Relaxed crystal structures

LiAgIn2Te4 (I-4), relaxed in r2SCAN+rVV10:
{"group": "I-4", "cell": {"a": 6.458, "c": 12.66}, "sites": [["Li", "2a", 0, 0, 0], ["Ag", "2c", 0, 0.5, 0.25], ["In", "2b", 0, 0, 0.5], ["In", "2d", 0, 0.5, 0.75], ["Te", "8g", 0.244, 0.2465, 0.1232]]}

AgInTeSe (I212121), relaxed in r2SCAN+D4:
{"group": "I2_12_12_1", "cell": {"a": 6.256, "b": 6.375, "c": 12.268}, "sites": [["Ag", "4c", 0, 0.25, 0.1106], ["In", "4c", 0, 0.25, 0.6199], ["Te", "4a", 0.7607, 0, 0.25], ["Se", "4b", 0.25, 0.987, 0]]}

Ag2MgIn4Te4Se4 (P-42m), relaxed in r2SCAN+D4:
{"group": "P-42m", "cell": {"a": 6.145, "c": 12.334}, "sites": [["Mg", "1a", 0, 0, 0], ["Ag", "1b", 0.5, 0.5, 0.5], ["Ag", "1c", 0, 0, 0.5], ["In", "4m", 0, 0.5, 0.2209], ["Se", "4n", 0.2614, 0.2614, 0.0992], ["Te", "4n", 0.2503, 0.2503, 0.6374]]}

AgAuIn2Te2Se2 (C2), relaxed in r2SCAN+rVV10:
{"group": "I2", "cell": {"a": 6.292, "b": 12.292, "c": 6.243, "beta": 90.59}, "sites": [["Ag", "2a", 0, 0.11, 0], ["Au", "2b", 0.5, 0.3807, 0], ["In", "2a", 0, 0.6224, 0], ["In", "2b", 0.5, 0.8858, 0], ["Te", "4c", 0.7535, 0.2533, 0.7619], ["Se", "4c", 0.7446, 0.0016, 0.2566]]}

AgInTeSe (Pna21), relaxed in r2SCAN+rVV10:
{"group": "Pna2_1", "cell": {"a": 7.499, "b": 8.875, "c": 7.307}, "sites": [["Ag", "4a", 0.077, 0.6116, 0.009], ["In", "4a", 0.088, 0.1331, 0.9848], ["Te", "4a", 0.0809, 0.1292, 0.3681], ["Se", "4a", 0.082, 0.6279, 0.3703]]}
